Relaxed structures from a DFT study of ZnEt2 adsorbed on bare TiN(100)

They can include metastable forms and reference structures, such as a clean host or a free molecule. Learned potentials proposed many of the starting structures, and made any amorphous part.

A slab (C4H10N80Ti80Zn), relaxed in r2SCAN+rVV10 with the first 80 atoms held:
175
Lattice="13.3585 0 0 0 13.3585 0 0 0 30" pbc="T T F"
N 0 0 5
N 6.679 0 5
Ti 4.676 0.668 5
Ti 11.355 0.668 5
N 2.672 1.336 5
N 9.351 1.336 5
Ti 0.668 2.004 5
Ti 7.347 2.004 5
N 5.343 2.672 5
N 12.023 2.672 5
Ti 3.34 3.34 5
Ti 10.019 3.34 5
N 1.336 4.008 5
N 8.015 4.008 5
Ti 6.011 4.676 5
Ti 12.691 4.676 5
N 4.008 5.343 5
N 10.687 5.343 5
Ti 2.004 6.011 5
Ti 8.683 6.011 5
N 0 6.679 5
N 6.679 6.679 5
Ti 4.676 7.347 5
Ti 11.355 7.347 5
N 2.672 8.015 5
N 9.351 8.015 5
Ti 0.668 8.683 5
Ti 7.347 8.683 5
N 5.343 9.351 5
N 12.023 9.351 5
Ti 3.34 10.019 5
Ti 10.019 10.019 5
N 1.336 10.687 5
N 8.015 10.687 5
Ti 6.011 11.355 5
Ti 12.691 11.355 5
N 4.008 12.023 5
N 10.687 12.023 5
Ti 2.004 12.691 5
Ti 8.683 12.691 5
Ti 0 0 7.112
Ti 6.679 0 7.112
N 4.676 0.668 7.112
N 11.355 0.668 7.112
Ti 2.672 1.336 7.112
Ti 9.351 1.336 7.112
N 0.668 2.004 7.112
N 7.347 2.004 7.112
Ti 5.343 2.672 7.112
Ti 12.023 2.672 7.112
N 3.34 3.34 7.112
N 10.019 3.34 7.112
Ti 1.336 4.008 7.112
Ti 8.015 4.008 7.112
N 6.011 4.676 7.112
N 12.691 4.676 7.112
Ti 4.008 5.343 7.112
Ti 10.687 5.343 7.112
N 2.004 6.011 7.112
N 8.683 6.011 7.112
Ti 0 6.679 7.112
Ti 6.679 6.679 7.112
N 4.676 7.347 7.112
N 11.355 7.347 7.112
Ti 2.672 8.015 7.112
Ti 9.351 8.015 7.112
N 0.668 8.683 7.112
N 7.347 8.683 7.112
Ti 5.343 9.351 7.112
Ti 12.023 9.351 7.112
N 3.34 10.019 7.112
N 10.019 10.019 7.112
Ti 1.336 10.687 7.112
Ti 8.015 10.687 7.112
N 6.011 11.355 7.112
N 12.691 11.355 7.112
Ti 4.008 12.023 7.112
Ti 10.687 12.023 7.112
N 2.004 12.691 7.112
N 8.683 12.691 7.112
N 0 -0.001 9.239
N 6.679 0.002 9.24
Ti 4.675 0.667 9.221
Ti 11.354 0.667 9.222
N 2.671 1.335 9.239
N 9.35 1.338 9.239
Ti 0.665 1.999 9.219
Ti 7.345 2.007 9.222
N 5.343 2.676 9.243
N 12.021 2.671 9.238
Ti 3.344 3.348 9.223
Ti 10.019 3.338 9.221
N 1.333 4.005 9.234
N 8.011 4.01 9.245
Ti 12.689 4.675 9.215
N 4.006 5.342 9.238
N 10.685 5.344 9.239
Ti 2.013 6.009 9.223
Ti 8.675 6.013 9.224
N 0.001 6.679 9.238
N 6.681 6.68 9.237
Ti 11.356 7.348 9.215
N 2.676 8.013 9.247
N 9.354 8.018 9.234
Ti 0.669 8.684 9.221
Ti 7.344 8.676 9.22
N 5.343 9.346 9.244
N 12.024 9.352 9.238
Ti 3.343 10.015 9.224
Ti 10.022 10.024 9.219
N 1.337 10.685 9.239
N 8.017 10.688 9.238
Ti 6.011 11.355 9.222
Ti 12.692 11.357 9.221
N 4.008 12.022 9.24
N 10.687 12.024 9.239
Ti 2.003 12.686 9.219
Ti 8.684 12.696 9.219
Ti 6 4.694 9.259
Ti 4.685 7.328 9.268
Ti 0.001 0.001 11.233
Ti 2.67 1.336 11.23
Ti 9.35 1.336 11.233
Ti 5.346 2.664 11.24
Ti 12.018 2.671 11.231
Ti 1.312 3.994 11.222
Ti 8.018 4.001 11.239
Ti 10.688 5.346 11.23
Ti 13.355 6.676 11.229
Ti 2.659 8.024 11.241
Ti 9.374 8.03 11.222
Ti 5.345 9.368 11.241
Ti 12.028 9.352 11.231
Ti 1.336 10.688 11.232
Ti 8.02 10.689 11.228
Ti 4.005 12.027 11.233
Ti 10.686 12.022 11.233
Ti 6.68 13.355 11.233
Ti 3.954 5.306 11.28
Ti 6.74 6.705 11.274
N 4.674 0.667 11.39
N 11.353 0.667 11.388
N 0.661 2 11.388
N 7.347 2.003 11.39
N 3.326 3.323 11.364
N 10.018 3.339 11.39
N 6.016 4.669 11.417
N 12.686 4.673 11.386
N 1.982 6.011 11.364
N 8.702 6.013 11.374
N 11.359 7.35 11.385
N 4.672 7.352 11.449
N 0.669 8.683 11.392
N 7.362 8.699 11.352
N 3.339 10.021 11.391
N 10.025 10.024 11.388
N 6.013 11.356 11.392
N 12.692 11.356 11.388
N 2.002 12.69 11.387
N 8.685 12.693 11.387
H 2.892 4.873 13.442
Zn 5.227 6.24 13.459
H 7.748 7.171 13.505
H 6.228 9.21 13.825
H 4.729 3.158 13.931
C 3.743 5.101 14.089
C 6.851 7.133 14.131
C 6.513 8.536 14.643
C 4.296 3.811 14.698
H 3.304 5.732 14.874
H 7.14 6.486 14.969
H 7.36 9.012 15.149
H 3.524 3.225 15.208
H 5.679 8.525 15.35
H 5.089 4.007 15.425

A slab (C4H10N80Ti80Zn), relaxed in r2SCAN+rVV10 with the first 80 atoms held:
175
Lattice="13.3585 0 0 0 13.3585 0 0 0 30" pbc="T T F"
N 0 0 5
N 6.679 0 5
Ti 4.676 0.668 5
Ti 11.355 0.668 5
N 2.672 1.336 5
N 9.351 1.336 5
Ti 0.668 2.004 5
Ti 7.347 2.004 5
N 5.343 2.672 5
N 12.023 2.672 5
Ti 3.34 3.34 5
Ti 10.019 3.34 5
N 1.336 4.008 5
N 8.015 4.008 5
Ti 6.011 4.676 5
Ti 12.691 4.676 5
N 4.008 5.343 5
N 10.687 5.343 5
Ti 2.004 6.011 5
Ti 8.683 6.011 5
N 0 6.679 5
N 6.679 6.679 5
Ti 4.676 7.347 5
Ti 11.355 7.347 5
N 2.672 8.015 5
N 9.351 8.015 5
Ti 0.668 8.683 5
Ti 7.347 8.683 5
N 5.343 9.351 5
N 12.023 9.351 5
Ti 3.34 10.019 5
Ti 10.019 10.019 5
N 1.336 10.687 5
N 8.015 10.687 5
Ti 6.011 11.355 5
Ti 12.691 11.355 5
N 4.008 12.023 5
N 10.687 12.023 5
Ti 2.004 12.691 5
Ti 8.683 12.691 5
Ti 0 0 7.112
Ti 6.679 0 7.112
N 4.676 0.668 7.112
N 11.355 0.668 7.112
Ti 2.672 1.336 7.112
Ti 9.351 1.336 7.112
N 0.668 2.004 7.112
N 7.347 2.004 7.112
Ti 5.343 2.672 7.112
Ti 12.023 2.672 7.112
N 3.34 3.34 7.112
N 10.019 3.34 7.112
Ti 1.336 4.008 7.112
Ti 8.015 4.008 7.112
N 6.011 4.676 7.112
N 12.691 4.676 7.112
Ti 4.008 5.343 7.112
Ti 10.687 5.343 7.112
N 2.004 6.011 7.112
N 8.683 6.011 7.112
Ti 0 6.679 7.112
Ti 6.679 6.679 7.112
N 4.676 7.347 7.112
N 11.355 7.347 7.112
Ti 2.672 8.015 7.112
Ti 9.351 8.015 7.112
N 0.668 8.683 7.112
N 7.347 8.683 7.112
Ti 5.343 9.351 7.112
Ti 12.023 9.351 7.112
N 3.34 10.019 7.112
N 10.019 10.019 7.112
Ti 1.336 10.687 7.112
Ti 8.015 10.687 7.112
N 6.011 11.355 7.112
N 12.691 11.355 7.112
Ti 4.008 12.023 7.112
Ti 10.687 12.023 7.112
N 2.004 12.691 7.112
N 8.683 12.691 7.112
N -0.001 0.002 9.239
N 6.678 -0.001 9.239
Ti 4.672 0.663 9.219
Ti 11.353 0.672 9.223
N 2.67 1.335 9.238
N 9.351 1.34 9.245
Ti 0.667 2.003 9.222
Ti 7.35 2.011 9.224
N 5.34 2.669 9.234
N 12.019 2.674 9.243
Ti 3.339 3.338 9.215
N 1.335 4.008 9.238
N 8.013 4.006 9.237
Ti 6.019 4.675 9.22
Ti 12.681 4.677 9.222
N 4.008 5.343 9.238
N 10.689 5.344 9.237
Ti 2.005 6.012 9.216
N 0.003 6.682 9.234
N 6.684 6.677 9.245
Ti 4.678 7.348 9.223
Ti 11.352 7.339 9.223
N 2.674 8.016 9.238
N 9.352 8.01 9.247
Ti 0.671 8.688 9.218
Ti 7.35 8.679 9.223
N 5.345 9.349 9.239
N 12.024 9.351 9.239
Ti 3.341 10.02 9.221
Ti 10.02 10.019 9.22
N 1.336 10.688 9.239
N 8.015 10.685 9.239
Ti 6.011 11.35 9.219
Ti 12.692 11.36 9.219
N 4.007 12.021 9.239
N 10.687 12.024 9.24
Ti 2.003 12.689 9.222
Ti 8.682 12.689 9.219
Ti 10.01 3.359 9.259
Ti 8.693 5.992 9.267
Ti -0.001 0.001 11.233
Ti 6.677 -0.001 11.23
Ti 2.667 1.335 11.232
Ti 9.354 1.326 11.239
Ti 5.319 2.659 11.222
Ti 12.026 2.666 11.24
Ti 1.337 4.01 11.229
Ti 4.004 5.34 11.228
Ti 0.024 6.693 11.222
Ti 6.669 6.687 11.241
Ti 2.678 8.015 11.232
Ti 9.352 8.031 11.241
Ti 5.344 9.352 11.233
Ti 12.027 9.353 11.229
Ti 1.335 10.686 11.232
Ti 8.013 10.691 11.232
Ti 4.009 12.023 11.233
Ti 10.687 12.019 11.232
Ti 7.958 3.972 11.275
Ti 10.747 5.367 11.28
N 4.669 0.663 11.387
N 11.354 0.666 11.39
N 0.667 2.004 11.39
N 7.334 1.987 11.372
N 3.336 3.337 11.387
N 10.021 3.332 11.42
N 5.991 4.672 11.354
N 12.711 4.677 11.361
N 2.008 6.013 11.386
N 8.682 6.016 11.448
N 4.677 7.346 11.393
N 11.369 7.365 11.366
N 0.675 8.688 11.387
N 7.348 8.685 11.391
N 3.341 10.02 11.388
N 10.02 10.02 11.391
N 6.01 11.354 11.387
N 12.693 11.356 11.387
N 2.002 12.69 11.388
N 8.682 12.689 11.389
H 11.73 5.958 13.45
H 7.006 3.389 13.485
Zn 9.261 4.853 13.462
H 12.07 3.464 13.901
H 6.268 5.812 13.865
C 7.574 4.076 14.121
C 11.052 5.389 14.092
C 11.783 4.179 14.681
C 6.649 5.168 14.666
H 7.926 3.438 14.942
H 10.796 6.1 14.889
H 12.706 4.461 15.199
H 5.769 4.755 15.17
H 11.163 3.632 15.396
H 7.157 5.817 15.383

A slab (C4H10N80Ti80Zn), relaxed in rev-vdW-DF2 with the first 80 atoms held:
175
Lattice="13.3772 0 0 0 13.3772 0 0 0 30.042" pbc="T T F"
N 0 0 5.007
N 6.688 0 5.007
Ti 4.683 0.669 5.007
Ti 11.371 0.669 5.007
N 2.676 1.338 5.007
N 9.364 1.338 5.007
Ti 0.669 2.007 5.007
Ti 7.357 2.007 5.007
N 5.351 2.676 5.007
N 12.04 2.676 5.007
Ti 3.345 3.345 5.007
Ti 10.033 3.345 5.007
N 1.338 4.014 5.007
N 8.026 4.014 5.007
Ti 6.019 4.683 5.007
Ti 12.709 4.683 5.007
N 4.014 5.351 5.007
N 10.702 5.351 5.007
Ti 2.007 6.019 5.007
Ti 8.695 6.019 5.007
N 0 6.688 5.007
N 6.688 6.688 5.007
Ti 4.683 7.357 5.007
Ti 11.371 7.357 5.007
N 2.676 8.026 5.007
N 9.364 8.026 5.007
Ti 0.669 8.695 5.007
Ti 7.357 8.695 5.007
N 5.351 9.364 5.007
N 12.04 9.364 5.007
Ti 3.345 10.033 5.007
Ti 10.033 10.033 5.007
N 1.338 10.702 5.007
N 8.026 10.702 5.007
Ti 6.019 11.371 5.007
Ti 12.709 11.371 5.007
N 4.014 12.04 5.007
N 10.702 12.04 5.007
Ti 2.007 12.709 5.007
Ti 8.695 12.709 5.007
Ti 0 0 7.122
Ti 6.688 0 7.122
N 4.683 0.669 7.122
N 11.371 0.669 7.122
Ti 2.676 1.338 7.122
Ti 9.364 1.338 7.122
N 0.669 2.007 7.122
N 7.357 2.007 7.122
Ti 5.351 2.676 7.122
Ti 12.04 2.676 7.122
N 3.345 3.345 7.122
N 10.033 3.345 7.122
Ti 1.338 4.014 7.122
Ti 8.026 4.014 7.122
N 6.019 4.683 7.122
N 12.709 4.683 7.122
Ti 4.014 5.351 7.122
Ti 10.702 5.351 7.122
N 2.007 6.019 7.122
N 8.695 6.019 7.122
Ti 0 6.688 7.122
Ti 6.688 6.688 7.122
N 4.683 7.357 7.122
N 11.371 7.357 7.122
Ti 2.676 8.026 7.122
Ti 9.364 8.026 7.122
N 0.669 8.695 7.122
N 7.357 8.695 7.122
Ti 5.351 9.364 7.122
Ti 12.04 9.364 7.122
N 3.345 10.033 7.122
N 10.033 10.033 7.122
Ti 1.338 10.702 7.122
Ti 8.026 10.702 7.122
N 6.019 11.371 7.122
N 12.709 11.371 7.122
Ti 4.014 12.04 7.122
Ti 10.702 12.04 7.122
N 2.007 12.709 7.122
N 8.695 12.709 7.122
Ti 4.68 0.663 9.226
Ti 11.371 0.669 9.232
Ti 0.67 2.005 9.229
Ti 7.362 2.018 9.24
Ti 10.023 3.348 9.24
Ti 3.347 3.357 9.239
Ti 12.709 4.682 9.232
Ti 2.017 6.016 9.24
Ti 8.694 6.008 9.239
N 6.69 6.691 9.25
Ti 4.677 7.346 9.239
Ti 11.37 7.36 9.229
Ti 0.668 8.695 9.232
Ti 7.36 8.701 9.225
Ti 3.344 10.034 9.231
Ti 10.036 10.036 9.229
Ti 6.02 11.371 9.227
Ti 12.709 11.371 9.233
Ti 2.004 12.705 9.229
Ti 8.695 12.708 9.23
N -0.001 0 9.253
N 6.69 0.002 9.253
N 2.675 1.339 9.253
N 9.365 1.338 9.254
N 5.35 2.672 9.252
N 12.038 2.676 9.254
N 1.337 4.013 9.254
N 8.024 4.015 9.262
Ti 6.02 4.681 9.255
N 4.016 5.35 9.262
N 10.703 5.351 9.254
N 0.002 6.688 9.254
N 2.675 8.027 9.254
N 9.365 8.026 9.253
N 5.35 9.363 9.252
N 12.04 9.364 9.253
N 1.337 10.7 9.253
N 8.028 10.704 9.252
N 4.012 12.038 9.252
N 10.702 12.041 9.253
Ti 0 0 11.248
Ti 2.667 1.334 11.247
Ti 9.364 1.333 11.248
Ti 5.334 2.625 11.242
Ti 12.038 2.675 11.248
Ti 1.335 4.008 11.249
Ti 10.705 5.356 11.249
Ti 0.001 6.689 11.248
Ti 6.706 6.739 11.238
Ti 2.675 8.03 11.249
Ti 9.373 8.03 11.246
Ti 5.346 9.371 11.246
Ti 12.039 9.364 11.248
Ti 1.338 10.702 11.249
Ti 8.026 10.7 11.248
Ti 4.014 12.041 11.248
Ti 10.702 12.04 11.248
Ti 6.694 13.37 11.247
Ti 8.039 4.01 11.309
Ti 4.001 5.356 11.309
N 4.679 0.662 11.403
N 11.371 0.667 11.402
N 0.666 2.005 11.402
N 7.354 1.993 11.397
N 3.339 3.331 11.396
N 10.04 3.343 11.4
N 6.02 4.682 11.371
N 12.709 4.682 11.401
N 2 6.022 11.4
N 8.7 6.032 11.392
N 4.685 7.37 11.393
N 11.373 7.359 11.403
N 0.668 8.697 11.402
N 7.36 8.702 11.404
N 3.343 10.034 11.403
N 10.036 10.035 11.402
N 6.02 11.371 11.4
N 12.708 11.371 11.402
N 2.004 12.706 11.402
N 8.697 12.707 11.402
H 8.565 3.661 13.474
Zn 6.026 4.703 13.5
H 3.37 5.389 13.474
C 7.84 4.148 14.162
C 4.242 5.345 14.162
H 8.821 6.108 14.204
H 4.632 7.501 14.205
H 7.604 3.328 14.865
H 3.939 4.547 14.865
C 8.567 5.287 14.894
C 4.342 6.692 14.894
H 9.508 4.949 15.363
H 3.385 6.987 15.361
H 7.944 5.719 15.692
H 5.097 6.663 15.694

A slab (C4H10N80Ti80Zn), relaxed in vdW-DF2 with the first 80 atoms held:
175
Lattice="13.6898 0 0 0 13.6898 0 0 0 30.744" pbc="T T F"
N 0 0 5.124
N 6.845 0 5.124
Ti 4.792 0.685 5.124
Ti 11.637 0.685 5.124
N 2.738 1.369 5.124
N 9.583 1.369 5.124
Ti 0.685 2.054 5.124
Ti 7.529 2.054 5.124
N 5.476 2.738 5.124
N 12.321 2.738 5.124
Ti 3.423 3.423 5.124
Ti 10.268 3.423 5.124
N 1.369 4.107 5.124
N 8.214 4.107 5.124
Ti 6.16 4.792 5.124
Ti 13.006 4.792 5.124
N 4.107 5.476 5.124
N 10.952 5.476 5.124
Ti 2.054 6.16 5.124
Ti 8.898 6.16 5.124
N 0 6.845 5.124
N 6.845 6.845 5.124
Ti 4.792 7.529 5.124
Ti 11.637 7.529 5.124
N 2.738 8.214 5.124
N 9.583 8.214 5.124
Ti 0.685 8.898 5.124
Ti 7.529 8.898 5.124
N 5.476 9.583 5.124
N 12.321 9.583 5.124
Ti 3.423 10.268 5.124
Ti 10.268 10.268 5.124
N 1.369 10.952 5.124
N 8.214 10.952 5.124
Ti 6.16 11.637 5.124
Ti 13.006 11.637 5.124
N 4.107 12.321 5.124
N 10.952 12.321 5.124
Ti 2.054 13.006 5.124
Ti 8.898 13.006 5.124
Ti 0 0 7.288
Ti 6.845 0 7.288
N 4.792 0.685 7.288
N 11.637 0.685 7.288
Ti 2.738 1.369 7.288
Ti 9.583 1.369 7.288
N 0.685 2.054 7.288
N 7.529 2.054 7.288
Ti 5.476 2.738 7.288
Ti 12.321 2.738 7.288
N 3.423 3.423 7.288
N 10.268 3.423 7.288
Ti 1.369 4.107 7.288
Ti 8.214 4.107 7.288
N 6.16 4.792 7.288
N 13.006 4.792 7.288
Ti 4.107 5.476 7.288
Ti 10.952 5.476 7.288
N 2.054 6.16 7.288
N 8.898 6.16 7.288
Ti 0 6.845 7.288
Ti 6.845 6.845 7.288
N 4.792 7.529 7.288
N 11.637 7.529 7.288
Ti 2.738 8.214 7.288
Ti 9.583 8.214 7.288
N 0.685 8.898 7.288
N 7.529 8.898 7.288
Ti 5.476 9.583 7.288
Ti 12.321 9.583 7.288
N 3.423 10.268 7.288
N 10.268 10.268 7.288
Ti 1.369 10.952 7.288
Ti 8.214 10.952 7.288
N 6.16 11.637 7.288
N 13.006 11.637 7.288
Ti 4.107 12.321 7.288
Ti 10.952 12.321 7.288
N 2.054 13.006 7.288
N 8.898 13.006 7.288
Ti 4.79 0.682 9.449
Ti 0.686 2.052 9.449
Ti 11.635 7.531 9.449
Ti 7.531 8.902 9.448
Ti 10.269 10.27 9.449
Ti 6.16 11.636 9.448
Ti 2.052 13.003 9.45
N 0 0 9.482
N 6.846 0.001 9.482
Ti 11.637 0.685 9.451
N 2.738 1.37 9.483
N 9.583 1.368 9.482
Ti 7.532 2.061 9.456
N 5.476 2.737 9.482
N 12.32 2.738 9.483
Ti 3.424 3.43 9.456
Ti 10.261 3.424 9.456
N 1.368 4.107 9.482
N 8.213 4.107 9.478
Ti 6.161 4.791 9.472
Ti 13.005 4.792 9.451
N 4.109 5.476 9.479
N 10.953 5.476 9.481
Ti 2.06 6.159 9.457
Ti 8.898 6.153 9.456
N 0.001 6.845 9.483
N 6.846 6.846 9.481
Ti 4.788 7.523 9.456
N 2.737 8.215 9.481
N 9.583 8.213 9.482
Ti 0.684 8.898 9.452
N 5.476 9.582 9.482
N 12.322 9.583 9.482
Ti 3.423 10.269 9.451
N 1.369 10.951 9.482
N 8.214 10.952 9.482
Ti 13.006 11.636 9.452
N 4.107 12.321 9.482
N 10.952 12.322 9.482
Ti 8.898 13.004 9.451
Ti 0 0 11.521
Ti 2.734 1.368 11.52
Ti 9.584 1.366 11.519
Ti 5.47 2.718 11.517
Ti 12.32 2.738 11.521
Ti 1.366 4.105 11.52
Ti 8.216 4.106 11.539
Ti 4.105 5.476 11.539
Ti 10.955 5.478 11.519
Ti 0.001 6.845 11.521
Ti 6.852 6.866 11.514
Ti 2.738 8.216 11.519
Ti 9.588 8.216 11.519
Ti 5.473 9.588 11.519
Ti 12.321 9.583 11.521
Ti 8.213 10.95 11.521
Ti 1.369 10.952 11.521
Ti 4.108 12.323 11.521
Ti 10.952 12.32 11.521
Ti 6.848 13.686 11.52
N 4.791 0.684 11.66
N 11.636 0.684 11.659
N 7.528 2.046 11.653
N 0.683 2.053 11.659
N 3.419 3.416 11.654
N 10.271 3.422 11.655
N 6.161 4.792 11.683
N 13.006 4.791 11.659
N 2.051 6.162 11.655
N 8.902 6.166 11.651
N 4.793 7.535 11.651
N 11.637 7.53 11.659
N 0.685 8.899 11.659
N 7.53 8.899 11.661
N 3.422 10.268 11.659
N 10.268 10.268 11.659
N 6.161 11.636 11.658
N 13.005 11.636 11.659
N 2.053 13.005 11.659
N 8.899 13.005 11.659
H 8.513 3.756 13.911
H 3.709 5.401 13.926
Zn 6.219 4.891 14.528
H 9.185 6.154 14.551
H 4.652 7.707 14.556
C 8.104 4.256 14.802
C 4.343 5.546 14.814
C 9.095 5.345 15.282
C 4.233 7.014 15.291
H 10.099 4.935 15.443
H 8.043 3.452 15.545
H 3.19 7.308 15.46
H 3.901 4.875 15.561
H 8.771 5.791 16.226
H 4.769 7.17 16.231
